Relaxed structures from a DFT study of these cases:
- bis(ethylcyclopentadienyl)ruthenium adsorbed on a full inhibitor layer of (dimethylamino)trimethylsilane (bound by SiMe3(NMe2) + H* → SiC3H9* + C2H7N; 2.7 per nm²) on amorphous WO3 with 4.1 OH per nm² (a model of tungsten's native oxide)
- the reaction O-H* + Ru(EtCp)2 → O-Ru(EtCp)* + EtCpH (Ru(EtCp)2 = bis(ethylcyclopentadienyl)ruthenium) at a full inhibitor layer of (dimethylamino)trimethylsilane (bound by SiMe3(NMe2) + H* → SiC3H9* + C2H7N; 2.7 per nm²) on amorphous WO3 with 4.1 OH per nm² (a model of tungsten's native oxide)
- the reaction O-[C3H9Si]* + Ru(EtCp)2 → O-Ru(EtCp)* + [C3H9Si]EtCp (Ru(EtCp)2 = bis(ethylcyclopentadienyl)ruthenium) at a full inhibitor layer of (dimethylamino)trimethylsilane (bound by SiMe3(NMe2) + H* → SiC3H9* + C2H7N; 2.7 per nm²) on amorphous WO3 with 4.1 OH per nm² (a model of tungsten's native oxide)
- bis(ethylcyclopentadienyl)ruthenium adsorbed on a full inhibitor layer of (dimethylamino)trimethylsilane (bound by SiMe3(NMe2) + H* → SiC3H9* + C2H7N; 2.7 per nm²), less one molecule per cell, on amorphous WO3 with 4.1 OH per nm² (a model of tungsten's native oxide)
- the reaction O-[C3H9Si]* + Ru(EtCp)2 → O-Ru(EtCp)* + [C3H9Si]EtCp (Ru(EtCp)2 = bis(ethylcyclopentadienyl)ruthenium) at a full inhibitor layer of (dimethylamino)trimethylsilane (bound by SiMe3(NMe2) + H* → SiC3H9* + C2H7N; 2.7 per nm²), less one molecule per cell, on amorphous WO3 with 4.1 OH per nm² (a model of tungsten's native oxide)
- the reaction O-H* + Ru(EtCp)2 → O-Ru(EtCp)* + EtCpH (Ru(EtCp)2 = bis(ethylcyclopentadienyl)ruthenium) at a full inhibitor layer of (dimethylamino)trimethylsilane (bound by SiMe3(NMe2) + H* → SiC3H9* + C2H7N; 2.7 per nm²), less one molecule per cell, on amorphous WO3 with 4.1 OH per nm² (a model of tungsten's native oxide)

They can include metastable forms and reference structures, such as a clean host or a free molecule. Learned potentials proposed many of the starting structures, and made any amorphous part.

A slab (C26H56O75RuSi4W24), relaxed in r2SCAN+rVV10 with the first 41 atoms held:
186
Lattice="13 0 0 -6.5 11.2583 0 0 0 32.5" pbc="T T F"
O 9.265 6.312 6
O 4.03 7.802 6.834
O 5.083 1.396 6.901
O 6.802 7.093 6.996
W 8.525 6.497 7.505
O 9.619 2.319 7.848
W 5.19 7.299 7.954
O -4.59 11.031 8.09
O 8.461 4.839 8.161
O -3.351 7.589 8.39
W 5.209 1.922 8.495
O -0.436 8.037 8.541
O 4.078 3.421 8.591
O 6.772 2.964 8.651
O 0 2.267 8.779
O 4.562 5.848 8.786
O 1.914 5.646 9.039
W 8.707 3.062 9.056
O 5.324 8.605 9.173
O 6.236 0.538 9.312
O -2.498 9.727 9.434
O 3.776 1.086 9.534
O 7.17 6.813 9.628
W -1.751 8.041 9.59
W 3.143 4.679 9.686
W -3.952 10.958 9.659
O -5.116 9.355 10.006
O -2.032 6.262 10.066
O 8.383 1.628 10.191
O 9.856 3.882 10.182
O 2.038 3.284 10.321
W 0.402 2.379 10.408
O 1.269 0.734 10.642
W 6.707 8.163 10.662
O -0.513 4.042 10.75
W 7.045 0.512 11.014
O 11.819 1.503 11.228
O 2.555 7.682 11.188
O 1.342 10.29 11.179
O 3.686 5.254 11.291
O -0.996 8.367 11.286
O 5.722 9.843 11.369
W -1.961 4.912 11.453
O 5.287 7.277 11.595
O 5.373 0.158 11.732
O -3.504 10.382 11.782
O 9.183 5.706 12.03
O 7.703 7.87 12.237
W 5.124 11.255 12.22
W 3.588 7.046 12.362
O 7.209 1.714 12.495
O -1.048 6.09 12.45
O 3.212 1.679 12.567
O 3.465 11.009 12.657
O 0.639 2.787 12.804
O 10.569 3.728 12.789
W 3.886 0.163 12.924
W -0.788 8.116 13.178
O 0.999 8.741 13.245
O 2.322 6.039 13.352
W 8.696 6.758 13.389
O -2.754 7.674 13.38
O 3.653 8.49 13.531
O 12.54 0.072 13.749
O -1.403 9.666 13.673
O 4.573 5.811 14.071
O 5.284 0.985 14.161
O 7.257 5.883 14.236
O 7.955 0.023 14.293
W 2.288 9.718 14.254
W 6.821 1.913 14.363
O 8.635 2.848 14.523
W 0.775 3.215 14.488
O 6.139 3.52 14.521
O -3.691 10.92 14.541
O 2.673 3.401 14.632
O 9.688 5.456 14.581
W 10.174 3.736 14.762
O -0.93 3.945 14.752
O -0.453 7.192 14.753
H 0.05 6.334 14.86
O -4.709 8.161 14.942
O 10.86 1.778 14.977
W 2.997 5.26 14.999
O 1.073 5.032 15.171
O 4.018 10.471 15.313
O 0.445 1.768 15.517
W 11.772 0.422 15.641
W 6.004 5.461 15.639
W -4.608 9.789 15.629
O 1.861 9.067 15.765
H -1.653 10.172 15.793
O 6.728 10.385 16.039
O 6.932 1.462 16.177
O 4.333 4.637 16.186
O 2.728 6.662 16.172
O 5.76 7.063 16.198
H -1.993 6.912 16.32
H -0.089 9.508 16.264
H 3.843 1.278 16.613
O 10.212 3.858 16.63
C -0.932 10.102 16.597
O 6.835 4.804 17.101
H 0.335 5.143 17.084
H -3.55 6.715 17.125
O -3.82 9.659 17.14
Si 6.052 0.505 17.212
C -2.471 6.616 17.254
H 0.145 7.502 17.317
H -1.413 9.579 17.427
O 11.611 0.775 17.452
C 4.449 1.435 17.512
H -0.026 3.476 17.519
H 4.653 8.548 17.503
H 4.57 2.513 17.623
H 3.264 9.629 17.616
Si -2.04 4.879 17.727
Si 2.573 7.257 17.722
C -0.22 4.519 17.775
H 7.353 7.151 17.856
H -2.154 7.323 18.023
C 3.697 8.709 18.003
C 0.806 7.646 18.17
H 1.423 10.675 18.246
H 3.884 1.029 18.359
H 0.704 8.684 18.481
C 7.256 0.2 18.616
H 4.086 5.432 18.569
H 6.349 9.474 18.569
H 2.389 5.009 18.692
H -5.306 10.604 18.7
H 7.877 1.064 18.838
H 0.155 4.692 18.784
C 3.095 5.834 18.809
C 7.389 6.989 18.926
Si 12.094 0.544 19.045
H 0.461 7.007 18.986
H 1 2.146 19.139
H 3.872 8.832 19.076
C 6.716 10.343 19.11
H 5.923 2.036 19.204
Ru 6.518 4.963 19.197
H -4.091 8.429 19.263
C 10.333 4.506 19.436
H 5.233 7.185 19.374
H 9.291 4.8 19.531
H 0.301 11.1 19.543
H 3.352 3.114 19.646
C 0.107 1.946 19.735
H 10.437 3.45 19.687
C 6.246 7.084 19.745
C 8.553 7.506 19.743
H 3.348 10.921 19.699
C 6.161 2.865 19.836
H 8.389 2.947 19.781
H -3.572 6.856 19.801
H -0.428 2.879 19.887
H 3.089 6.135 19.86
C 10.567 0.375 20.098
H 10.056 1.332 20.218
C 7.463 3.349 20.151
H -2.074 5.077 20.158
H 6.859 10.052 20.153
C 5.212 3.643 20.537
C 3.761 3.325 20.635
H 0.439 1.589 20.716
H 3.21 4.172 21.044
H 10.865 0.039 21.096
H 4.067 1.222 21.098
C 7.324 4.45 21.068
C 6.644 7.565 21.065
C 7.97 7.795 21.092
H -2.786 9.454 21.084
C 5.926 4.63 21.279
C 3.581 2.095 21.535
H 8.122 5.024 21.511
H 2.521 1.869 21.658
H -4.169 10.37 21.675
H 5.47 5.381 21.905
H 5.963 7.721 21.895
C -3.465 9.576 21.93
C -4.206 8.27 22.239
H 4.014 2.262 22.523
H -3.465 7.502 22.496
H -2.878 9.905 22.789
H -4.842 8.398 23.119

A slab (C19H46O75RuSi4W24), relaxed in r2SCAN+rVV10 with the first 41 atoms held:
169
Lattice="13 0 0 -6.5 11.2583 0 0 0 32.5" pbc="T T F"
O 9.265 6.312 6
O 4.03 7.802 6.834
O 5.083 1.396 6.901
O 6.802 7.093 6.996
W 8.525 6.497 7.505
O 9.619 2.319 7.848
W 5.19 7.299 7.954
O -4.59 11.031 8.09
O 8.461 4.839 8.161
O -3.351 7.589 8.39
W 5.209 1.922 8.495
O -0.436 8.037 8.541
O 4.078 3.421 8.591
O 6.772 2.964 8.651
O 0 2.267 8.779
O 4.562 5.848 8.786
O 1.914 5.646 9.039
W 8.707 3.062 9.056
O 5.324 8.605 9.173
O 6.236 0.538 9.312
O -2.498 9.727 9.434
O 3.776 1.086 9.534
O 7.17 6.813 9.628
W -1.751 8.041 9.59
W 3.143 4.679 9.686
W -3.952 10.958 9.659
O -5.116 9.355 10.006
O -2.032 6.262 10.066
O 8.383 1.628 10.191
O 9.856 3.882 10.182
O 2.038 3.284 10.321
W 0.402 2.379 10.408
O 1.269 0.734 10.642
W 6.707 8.163 10.662
O -0.513 4.042 10.75
W 7.045 0.512 11.014
O 11.819 1.503 11.228
O 2.555 7.682 11.188
O 1.342 10.29 11.179
O 3.686 5.254 11.291
O -0.996 8.367 11.286
O 5.727 9.842 11.404
W -1.955 4.915 11.47
O 5.285 7.28 11.609
O 5.369 0.169 11.73
O -3.505 10.39 11.779
O 9.201 5.718 12.004
W 11.602 0.005 12.227
O 7.718 7.899 12.224
W 3.583 7.049 12.366
O 7.23 1.692 12.494
O -1.028 6.091 12.455
O 3.203 1.691 12.575
O 3.442 11.017 12.664
O 10.578 3.756 12.823
W 3.883 0.173 12.922
O 0.604 2.801 12.874
W -0.774 8.141 13.184
O -2.736 7.703 13.317
O 1.006 8.742 13.287
O 2.318 6.021 13.368
W 8.726 6.787 13.35
O 3.633 8.479 13.54
O -1.395 9.684 13.687
O 12.491 0.148 13.763
O 4.554 5.828 14.072
O 7.236 5.895 14.091
O 5.283 0.98 14.162
W 6.794 1.95 14.338
O 6.075 3.537 14.341
W 2.296 9.736 14.31
O 7.948 0.03 14.358
O 8.613 2.882 14.49
O -3.693 10.924 14.53
W 0.738 3.204 14.557
O 9.672 5.495 14.587
O 2.639 3.388 14.698
W 10.13 3.769 14.821
O -0.982 3.921 14.838
O -0.529 7.217 14.785
H -0.044 6.357 14.881
O -4.658 8.135 14.929
W 2.956 5.256 15.02
O 10.799 1.79 15.168
O 1.036 5.019 15.215
O 4.021 10.445 15.3
W 5.999 5.519 15.47
O 0.403 1.757 15.592
W -4.589 9.772 15.615
W 11.76 0.403 15.683
O 1.883 9.089 15.826
H -1.624 10.426 15.861
O 6.74 10.353 15.987
O 6.886 1.636 16.184
O 4.331 4.68 16.186
O 2.663 6.669 16.163
O 5.904 7.067 16.19
H -0.062 9.734 16.285
O 10.036 3.918 16.681
H -2.539 7.056 16.661
C -0.902 10.309 16.661
H 3.904 1.576 16.751
O 6.83 4.594 16.788
H -0.035 5.315 16.952
O -3.796 9.685 17.124
Si 6.099 0.699 17.304
H -0.005 7.59 17.343
O 11.632 0.561 17.515
H 8.954 6.622 17.474
H -1.381 9.739 17.459
H -0.215 3.691 17.598
C -2.957 6.626 17.574
C 4.478 1.566 17.685
C -0.481 4.74 17.754
Si 2.396 7.062 17.769
H 3.698 9.159 17.758
Si -2.312 4.914 17.866
H 4.491 2.609 18.048
C 0.718 7.778 18.136
H 4.717 7.756 18.093
H 2.032 4.636 18.181
H 1.643 11.071 18.202
C 3.747 8.212 18.301
H 0.794 8.857 18.253
H 3.908 0.995 18.425
H -2.693 7.29 18.402
Ru 5.922 4.15 18.528
H 6.23 9.179 18.52
C 7.371 0.45 18.649
H 1.113 1.831 18.699
H -0.039 5.057 18.698
H 3.648 5.14 18.653
C 2.597 5.44 18.653
H -5.298 10.091 18.842
H 7.858 1.377 18.948
Si 12.22 0.294 19.07
H 0.327 7.356 19.066
C 6.664 9.955 19.149
H 3.672 8.418 19.374
C 0.374 1.692 19.494
H 0.496 11.192 19.536
C 10.349 4.358 19.62
H -0.135 2.642 19.659
H 10.286 3.273 19.72
H 2.261 5.518 19.69
H 8.225 3.3 19.868
H 7.573 5.969 19.916
H 2.989 3.182 20.047
C 7.256 3.729 20.043
H 3.579 10.687 19.96
H 10.143 1.18 20.107
H 9.484 4.814 20.09
C 6.911 5.127 20.061
C 10.735 0.268 20.191
H -1.777 4.674 20.198
H 6.661 9.594 20.183
H 5.992 1.905 20.303
C 6.061 2.981 20.294
C 5.495 5.197 20.311
H 4.913 6.108 20.344
H 0.918 1.434 20.408
C 4.975 3.873 20.498
C 3.593 3.453 20.916
H 11.057 0.172 21.231
H 4 1.379 21.433
H 3.093 4.309 21.374
C 3.615 2.286 21.901
H 2.606 2.07 22.257
H 4.241 2.509 22.767

A slab (C23H48O75RuSi3W24), relaxed in r2SCAN+rVV10 with the first 41 atoms held:
174
Lattice="13 0 0 -6.5 11.2583 0 0 0 32.5" pbc="T T F"
O 9.265 6.312 6
O 4.03 7.802 6.834
O 5.083 1.396 6.901
O 6.802 7.093 6.996
W 8.525 6.497 7.505
O 9.619 2.319 7.848
W 5.19 7.299 7.954
O -4.59 11.031 8.09
O 8.461 4.839 8.161
O -3.351 7.589 8.39
W 5.209 1.922 8.495
O -0.436 8.037 8.541
O 4.078 3.421 8.591
O 6.772 2.964 8.651
O 0 2.267 8.779
O 4.562 5.848 8.786
O 1.914 5.646 9.039
W 8.707 3.062 9.056
O 5.324 8.605 9.173
O 6.236 0.538 9.312
O -2.498 9.727 9.434
O 3.776 1.086 9.534
O 7.17 6.813 9.628
W -1.751 8.041 9.59
W 3.143 4.679 9.686
W -3.952 10.958 9.659
O -5.116 9.355 10.006
O -2.032 6.262 10.066
O 8.383 1.628 10.191
O 9.856 3.882 10.182
O 2.038 3.284 10.321
W 0.402 2.379 10.408
O 1.269 0.734 10.642
W 6.707 8.163 10.662
O -0.513 4.042 10.75
W 7.045 0.512 11.014
O 11.819 1.503 11.228
O 2.555 7.682 11.188
O 1.342 10.29 11.179
O 3.686 5.254 11.291
O -0.996 8.367 11.286
O 5.697 9.82 11.343
W -1.938 4.933 11.452
O 5.267 7.285 11.632
O 5.367 0.191 11.743
O -3.506 10.394 11.784
O 9.231 5.734 11.986
O 7.732 7.872 12.195
W 5.126 11.239 12.224
O -1.009 6.107 12.439
W 3.581 7.044 12.367
O 7.254 1.656 12.513
O 3.228 1.682 12.65
O 3.474 10.991 12.711
O 10.612 3.758 12.794
W 3.883 0.142 12.948
O 0.638 2.838 12.877
W -0.719 8.16 13.17
W 8.759 6.783 13.349
O -2.725 7.715 13.372
O 1 8.649 13.37
O 2.377 6.001 13.485
O 3.594 8.447 13.573
O 12.597 0.016 13.691
O -1.361 9.703 13.661
O 7.244 5.865 14.029
O 4.651 5.87 14.123
O 5.298 0.938 14.24
W 6.801 1.888 14.338
O 6.101 3.49 14.309
O 8.624 2.879 14.405
O 1.422 11.245 14.415
W 2.396 9.761 14.454
O -3.693 10.896 14.542
W 0.719 3.25 14.558
O 9.698 5.479 14.572
W 10.157 3.697 14.735
O 10.906 1.812 14.825
O 2.606 3.49 14.763
O -0.907 4.068 14.81
O -0.622 7.136 14.816
O 8.207 8.176 14.837
H -1.412 6.579 14.923
W 3.097 5.295 15.108
O 3.971 10.467 15.348
H 0.497 5.822 15.362
O 0.425 1.778 15.514
O 1.102 5.059 15.531
W 6.112 5.439 15.451
W -4.651 9.774 15.605
W 11.767 0.48 15.711
O 1.822 9.015 15.865
O 4.488 4.595 16.145
O 6.719 10.437 16.093
O 7.062 1.787 16.212
H -0.39 10.133 16.241
O 2.884 6.639 16.317
O 6.124 6.899 16.323
H 7.287 3.487 16.555
O 10.092 3.766 16.577
O 7.212 4.469 16.598
H -1.815 11.092 16.639
H -2.113 6.842 17.007
O -3.77 9.539 17.04
C -0.867 10.72 17.028
O 11.451 0.89 17.334
H 9.167 6.554 17.291
Si 6.717 0.857 17.578
H -0.114 4.429 17.672
C -2.83 6.391 17.696
H 0.185 6.842 17.661
H 3.777 9.161 17.688
H 2.23 10.705 17.682
H 1.817 2.458 17.785
H 2.953 1.111 17.857
H -1.092 10.041 17.853
Si -2.564 4.578 18.014
Si 2.64 6.989 17.968
H 0.676 8.494 18.013
H 1.245 0.843 18.226
H 4.992 2.501 18.202
C 8.324 0.26 18.285
H 9.076 1.05 18.317
C 2.072 1.548 18.334
C 0.864 7.451 18.26
H 4.867 7.932 18.323
C 3.849 8.319 18.378
C -0.815 4.121 18.45
H -0.734 3.038 18.575
H 2.352 4.602 18.586
H -2.763 6.953 18.633
H 7.635 8.404 18.624
C 5.831 2.028 18.72
H 4.053 5.076 18.696
C 3.03 5.41 18.874
H 6.083 10.594 18.897
H 6.49 2.819 19.083
H 8.229 4.305 19.06
H -2.686 10.605 19.2
C 9.245 4.001 19.315
H 0.614 7.285 19.312
H 1.684 11.14 19.303
H -0.507 4.598 19.385
H 3.691 8.696 19.392
H 9.269 2.919 19.453
C 7.155 8.733 19.532
H 5.435 1.495 19.589
C 6.348 9.902 19.683
C 2.326 1.855 19.803
H 11.251 1.02 19.899
H 3.13 2.597 19.883
H 2.908 5.568 19.949
H 1.44 2.326 20.239
C -3.007 10.804 20.211
H 9.505 4.461 20.273
C 2.705 0.667 20.629
C 7.22 8.077 20.799
C 11.505 1.087 20.959
H -0.491 1.51 21.035
H 7.756 7.165 21.015
C 5.908 9.979 21.044
Ru -4.904 10.065 20.963
H -2.204 9.048 21.349
C -2.767 9.969 21.346
H 10.803 1.776 21.432
H 3.938 10.574 21.543
C 4.957 10.977 21.626
C 6.457 8.847 21.73
C 2.455 0.507 22.03
C -3.413 10.563 22.474
H 1.895 1.195 22.647
H 5.159 11.072 22.697
H 6.308 8.616 22.775
H -3.416 10.176 23.481

A slab (C23H48O75RuSi3W24), relaxed in r2SCAN+rVV10 with the first 41 atoms held:
174
Lattice="13 0 0 -6.5 11.2583 0 0 0 32.5" pbc="T T F"
O 9.265 6.312 6
O 4.03 7.802 6.834
O 5.083 1.396 6.901
O 6.802 7.093 6.996
W 8.525 6.497 7.505
O 9.619 2.319 7.848
W 5.19 7.299 7.954
O -4.59 11.031 8.09
O 8.461 4.839 8.161
O -3.351 7.589 8.39
W 5.209 1.922 8.495
O -0.436 8.037 8.541
O 4.078 3.421 8.591
O 6.772 2.964 8.651
O 0 2.267 8.779
O 4.562 5.848 8.786
O 1.914 5.646 9.039
W 8.707 3.062 9.056
O 5.324 8.605 9.173
O 6.236 0.538 9.312
O -2.498 9.727 9.434
O 3.776 1.086 9.534
O 7.17 6.813 9.628
W -1.751 8.041 9.59
W 3.143 4.679 9.686
W -3.952 10.958 9.659
O -5.116 9.355 10.006
O -2.032 6.262 10.066
O 8.383 1.628 10.191
O 9.856 3.882 10.182
O 2.038 3.284 10.321
W 0.402 2.379 10.408
O 1.269 0.734 10.642
W 6.707 8.163 10.662
O -0.513 4.042 10.75
W 7.045 0.512 11.014
O 11.819 1.503 11.228
O 2.555 7.682 11.188
O 1.342 10.29 11.179
O 3.686 5.254 11.291
O -0.996 8.367 11.286
O 5.702 9.824 11.346
W -1.937 4.934 11.451
O 5.267 7.29 11.635
O 5.366 0.189 11.743
O -3.507 10.391 11.783
O 9.235 5.732 11.981
O 7.74 7.866 12.184
W 5.134 11.241 12.231
O -1.01 6.108 12.438
W 3.58 7.046 12.369
O 7.251 1.653 12.514
O 3.226 1.678 12.652
O 3.482 10.989 12.714
O 10.614 3.758 12.795
W 3.882 0.137 12.948
O 0.63 2.829 12.897
W -0.718 8.16 13.171
W 8.759 6.777 13.345
O -2.725 7.708 13.386
O 0.999 8.655 13.369
O 2.373 5.999 13.481
O 3.586 8.444 13.579
O 12.609 0.014 13.696
O -1.366 9.7 13.665
O 7.238 5.857 14.008
O 4.651 5.863 14.106
O 5.293 0.933 14.242
W 6.798 1.881 14.343
O 6.103 3.486 14.304
O 8.626 2.865 14.414
O 1.423 11.252 14.413
W 2.392 9.766 14.46
O -3.704 10.887 14.539
W 0.716 3.255 14.574
O 9.686 5.47 14.571
W 10.157 3.691 14.732
O 10.921 1.813 14.804
O 2.605 3.492 14.763
O -0.905 4.083 14.816
O -0.61 7.133 14.812
O 8.166 8.178 14.803
H -1.393 6.568 14.916
W 3.101 5.297 15.1
O 3.97 10.47 15.346
W 6.115 5.432 15.436
H 0.507 5.832 15.377
O 1.112 5.067 15.543
O 0.429 1.79 15.55
W -4.672 9.762 15.59
W 11.765 0.485 15.717
O 1.807 9.028 15.871
O 4.494 4.591 16.132
O 6.714 10.442 16.11
O 7.043 1.788 16.216
O 2.916 6.656 16.299
O 6.123 6.893 16.308
H 7.304 3.494 16.542
H -0.481 10.132 16.451
O 10.106 3.755 16.576
O 7.227 4.476 16.582
H -1.873 11.195 16.675
H -1.95 6.789 16.957
O -3.781 9.484 17.011
C -0.968 10.816 17.151
O 11.413 0.906 17.325
H -3.68 6.617 17.287
Si 6.654 0.949 17.63
H 3.687 9.32 17.632
H -0.06 4.317 17.655
C -2.679 6.388 17.664
H 2.103 10.734 17.767
H 0.323 6.639 17.88
Si -2.502 4.569 17.999
Si 2.76 7.043 17.951
H 0.664 8.367 17.951
H -1.277 10.238 18.027
H 4.927 8.147 18.074
H 1.539 2.196 18.25
H 4.932 2.622 18.185
C 8.246 0.326 18.349
H 9.031 1.085 18.332
C 0.974 7.392 18.326
C 3.9 8.461 18.267
C -0.769 4.066 18.446
H -3.623 11.129 18.534
H -0.709 2.992 18.635
H 2.758 4.641 18.633
H -2.55 6.949 18.594
C 5.806 2.212 18.699
H 4.385 5.318 18.685
H 6.472 3.041 18.949
C 3.333 5.537 18.879
H 5.882 10.177 19.02
C 2.03 1.852 19.149
H 8.288 4.402 19.065
H 6.973 8.007 19.1
C 2.736 0.621 19.296
C 9.293 4.056 19.314
H 3.827 8.785 19.309
H -0.448 4.585 19.354
H 0.818 7.361 19.408
H -4.504 8.832 19.401
H 1.619 11.249 19.382
H 9.265 2.975 19.46
H 5.452 1.77 19.633
H 11.305 1.225 19.831
C 7.779 8.128 19.827
H 8.268 7.158 19.932
H 3.22 5.709 19.954
C 5.943 10.574 20.02
H 9.579 4.511 20.266
C 2.075 2.533 20.405
C 11.874 0.552 20.451
C 3.229 0.532 20.637
H 1.633 3.492 20.625
Ru 1.045 0.63 20.664
H -2.678 9.759 20.665
H -1.364 10.894 20.895
C 6.61 9.966 21.133
C 7.257 8.617 21.172
C -2.408 10.692 21.172
C 2.818 1.725 21.318
H 6.528 7.893 21.559
C 12.196 0.729 21.829
H -4.927 8.641 21.901
C 6.458 10.853 22.247
H 3.031 1.973 22.346
H 11.911 1.565 22.447
C -2.494 10.511 22.682
H -1.899 9.656 23.008
H -3.529 10.353 22.991
H 4.378 0.133 23.209
H -6.156 10.68 23.241

A slab (C23H48O75RuSi3W24), relaxed in r2SCAN+rVV10 with the first 41 atoms held:
174
Lattice="13 0 0 -6.5 11.2583 0 0 0 32.5" pbc="T T F"
O 9.265 6.312 6
O 4.03 7.802 6.834
O 5.083 1.396 6.901
O 6.802 7.093 6.996
W 8.525 6.497 7.505
O 9.619 2.319 7.848
W 5.19 7.299 7.954
O -4.59 11.031 8.09
O 8.461 4.839 8.161
O -3.351 7.589 8.39
W 5.209 1.922 8.495
O -0.436 8.037 8.541
O 4.078 3.421 8.591
O 6.772 2.964 8.651
O 0 2.267 8.779
O 4.562 5.848 8.786
O 1.914 5.646 9.039
W 8.707 3.062 9.056
O 5.324 8.605 9.173
O 6.236 0.538 9.312
O -2.498 9.727 9.434
O 3.776 1.086 9.534
O 7.17 6.813 9.628
W -1.751 8.041 9.59
W 3.143 4.679 9.686
W -3.952 10.958 9.659
O -5.116 9.355 10.006
O -2.032 6.262 10.066
O 8.383 1.628 10.191
O 9.856 3.882 10.182
O 2.038 3.284 10.321
W 0.402 2.379 10.408
O 1.269 0.734 10.642
W 6.707 8.163 10.662
O -0.513 4.042 10.75
W 7.045 0.512 11.014
O 11.819 1.503 11.228
O 2.555 7.682 11.188
O 1.342 10.29 11.179
O 3.686 5.254 11.291
O -0.996 8.367 11.286
O 5.696 9.82 11.339
W -1.937 4.933 11.451
O 5.268 7.285 11.632
O 5.368 0.191 11.743
O -3.506 10.393 11.784
O 9.232 5.734 11.986
O 7.733 7.872 12.196
W 5.127 11.238 12.222
O -1.009 6.107 12.439
W 3.581 7.044 12.367
O 7.253 1.657 12.512
O 3.227 1.679 12.652
O 3.474 10.991 12.708
O 10.611 3.757 12.791
W 3.884 0.14 12.949
O 0.637 2.835 12.871
W -0.717 8.159 13.17
W 8.76 6.784 13.348
O -2.724 7.714 13.372
O 1.002 8.651 13.366
O 2.376 6.002 13.487
O 3.595 8.446 13.571
O 12.6 0.014 13.687
O -1.359 9.703 13.662
O 7.244 5.866 14.028
O 4.651 5.869 14.121
O 5.299 0.938 14.24
W 6.802 1.888 14.338
O 6.103 3.49 14.309
O 8.626 2.878 14.405
W 2.396 9.763 14.448
O 1.423 11.248 14.411
O -3.689 10.893 14.545
W 0.72 3.249 14.552
O 9.698 5.477 14.572
W 10.158 3.696 14.733
O 10.91 1.812 14.818
O 2.607 3.49 14.753
O -0.904 4.07 14.804
O -0.618 7.139 14.816
O 8.211 8.173 14.841
H -1.408 6.583 14.927
W 3.097 5.293 15.107
O 3.973 10.467 15.341
W 6.112 5.438 15.449
H 0.499 5.816 15.38
O 0.428 1.778 15.51
O 1.105 5.052 15.539
W -4.648 9.771 15.608
W 11.769 0.478 15.705
O 1.824 9.019 15.86
O 4.488 4.592 16.143
O 6.721 10.437 16.09
O 7.064 1.786 16.212
O 2.885 6.637 16.318
O 6.12 6.898 16.322
H -0.391 10.127 16.27
H 7.291 3.489 16.553
O 10.099 3.76 16.575
O 7.214 4.47 16.596
H -1.815 11.102 16.628
H -2.013 6.814 17.024
O -3.771 9.537 17.046
C -0.877 10.73 17.04
O 11.45 0.887 17.327
H -3.746 6.568 17.275
Si 6.712 0.866 17.583
H 3.769 9.177 17.641
H -0.096 4.325 17.677
C -2.755 6.379 17.697
H 2.217 10.705 17.69
H 1.94 2.412 17.757
H 0.58 8.337 17.807
H 3.004 1.018 17.938
H 0.221 6.612 17.919
H -1.122 10.066 17.873
Si -2.541 4.559 18.015
Si 2.661 6.995 17.969
H 1.271 0.843 18.228
H 4.995 2.523 18.198
C 8.312 0.258 18.297
H 9.07 1.042 18.344
C 0.877 7.405 18.282
H 4.87 7.977 18.311
C 2.123 1.515 18.352
C 3.847 8.354 18.351
C -0.808 4.051 18.459
H -0.761 2.967 18.594
H 2.439 4.606 18.609
H -2.691 6.936 18.638
C 5.832 2.048 18.718
H 4.128 5.124 18.705
H 7.726 8.401 18.674
C 3.097 5.434 18.886
H 6.122 10.56 18.855
H 8.239 4.355 19.048
H 6.496 2.838 19.074
C 9.243 4.016 19.307
H 1.66 11.129 19.309
H 9.229 2.934 19.44
H -0.484 4.527 19.388
H 0.716 7.492 19.361
H 3.678 8.753 19.355
H -2.613 10.625 19.389
H 5.434 1.524 19.591
C 7.203 8.731 19.558
C 6.369 9.886 19.66
H 11.318 1.036 19.825
C 2.32 1.866 19.819
H 3.124 2.607 19.908
H 2.978 5.598 19.961
H 1.419 2.354 20.205
H 9.512 4.463 20.269
C -3.012 10.843 20.367
C 2.66 0.706 20.699
C 7.221 8.088 20.832
C 11.471 1.076 20.905
C 5.864 9.965 20.998
Ru -4.947 10.098 21.023
H -0.54 1.499 21.089
H 7.756 7.185 21.079
H 10.721 1.749 21.327
H 3.859 10.55 21.344
C -2.833 10.048 21.54
C 4.867 10.947 21.526
H -2.25 9.143 21.611
C 6.4 8.849 21.718
C 2.327 0.586 22.086
H 1.729 1.289 22.647
C -3.555 10.667 22.606
H 4.977 11.011 22.612
H 6.199 8.62 22.754
H -3.607 10.317 23.624
